Relaxed crystal structures

CsMgInSb2 (I-4m2), relaxed in r2SCAN+rVV10:
{"group": "I-4m2", "cell": {"a": 4.627, "c": 16.104}, "sites": [["Cs", "2a", 0, 0, 0], ["Mg", "2c", 0, 0.5, 0.25], ["In", "2d", 0, 0.5, 0.75], ["Sb", "4e", 0, 0, 0.3593]]}

Ag2MgTe2 (P-3m1), relaxed in r2SCAN+rVV10:
{"group": "P-3m1", "cell": {"a": 4.382, "c": 7.461}, "sites": [["Mg", "1a", 0, 0, 0], ["Ag", "2d", "1/3", "2/3", 0.4077], ["Te", "2d", "1/3", "2/3", 0.7882]]}

CsMg2BiTe (I4mm), relaxed in r2SCAN+rVV10:
{"group": "I4mm", "cell": {"a": 4.731, "c": 15.785}, "sites": [["Cs", "2a", 0, 0, 0], ["Mg", "4b", 0, 0.5, 0.2451], ["Bi", "2a", 0, 0, 0.6413], ["Te", "2a", 0, 0, 0.355]]}

CsAgMgTe2 (I-4m2), relaxed in r2SCAN+rVV10:
{"group": "I-4m2", "cell": {"a": 4.568, "c": 15.747}, "sites": [["Cs", "2a", 0, 0, 0], ["Mg", "2c", 0, 0.5, 0.25], ["Ag", "2d", 0, 0.5, 0.75], ["Te", "4e", 0, 0, 0.3583]]}

KMg2BiTe (I4mm), relaxed in r2SCAN+rVV10:
{"group": "I4mm", "cell": {"a": 4.648, "c": 15.181}, "sites": [["K", "2a", 0, 0, 0], ["Mg", "4b", 0, 0.5, 0.2393], ["Bi", "2a", 0, 0, 0.628], ["Te", "2a", 0, 0, 0.3559]]}

RbMg2BiTe (I4mm), relaxed in r2SCAN+rVV10:
{"group": "I4mm", "cell": {"a": 4.689, "c": 15.382}, "sites": [["Rb", "2a", 0, 0, 0], ["Mg", "4b", 0, 0.5, 0.2431], ["Bi", "2a", 0, 0, 0.635], ["Te", "2a", 0, 0, 0.3571]]}

CsMgAuTe2 (I-4m2), relaxed in r2SCAN+rVV10:
{"group": "I-4m2", "cell": {"a": 4.494, "c": 15.827}, "sites": [["Cs", "2a", 0, 0, 0], ["Mg", "2c", 0, 0.5, 0.25], ["Au", "2d", 0, 0.5, 0.75], ["Te", "4e", 0, 0, 0.3596]]}

Cu2MgTe2 (P-3m1), relaxed in r2SCAN+rVV10:
{"group": "P-3m1", "cell": {"a": 4.171, "c": 7.131}, "sites": [["Mg", "1a", 0, 0, 0], ["Cu", "2d", "1/3", "2/3", 0.407], ["Te", "2d", "1/3", "2/3", 0.7643]]}

NaAgMgTe2 (P3m1), relaxed in r2SCAN+rVV10:
{"group": "P3m1", "cell": {"a": 4.584, "c": 7.637}, "sites": [["Na", "1a", 0, 0, 0], ["Te", "1b", "1/3", "2/3", 0.7783], ["Mg", "1b", "1/3", "2/3", 0.4147], ["Te", "1c", "2/3", "1/3", 0.2695], ["Ag", "1c", "2/3", "1/3", 0.6522]]}

KAgMgTe2 (P3m1), relaxed in r2SCAN+rVV10:
{"group": "P3m1", "cell": {"a": 4.649, "c": 8.291}, "sites": [["K", "1a", 0, 0, 0], ["Te", "1b", "1/3", "2/3", 0.7452], ["Mg", "1b", "1/3", "2/3", 0.4128], ["Te", "1c", "2/3", "1/3", 0.2856], ["Ag", "1c", "2/3", "1/3", 0.6475]]}

KAgMgTe2 (I-4m2), relaxed in r2SCAN+rVV10:
{"group": "I-4m2", "cell": {"a": 4.461, "c": 15.196}, "sites": [["K", "2a", 0, 0, 0], ["Mg", "2c", 0, 0.5, 0.25], ["Ag", "2d", 0, 0.5, 0.75], ["Te", "4e", 0, 0, 0.3663]]}

KAgMgTe2 (P2/m), relaxed in r2SCAN+rVV10:
{"group": "P2/m", "cell": {"a": 8.036, "b": 4.622, "c": 8.322, "beta": 89.63}, "sites": [["K", "1a", 0, 0, 0], ["K", "1e", 0.5, 0.5, 0], ["Ag", "2m", 0.3377, 0, 0.3846], ["Mg", "2n", 0.8257, 0.5, 0.3855], ["Te", "2m", 0.3309, 0, 0.7361], ["Te", "2n", 0.8397, 0.5, 0.7229]]}
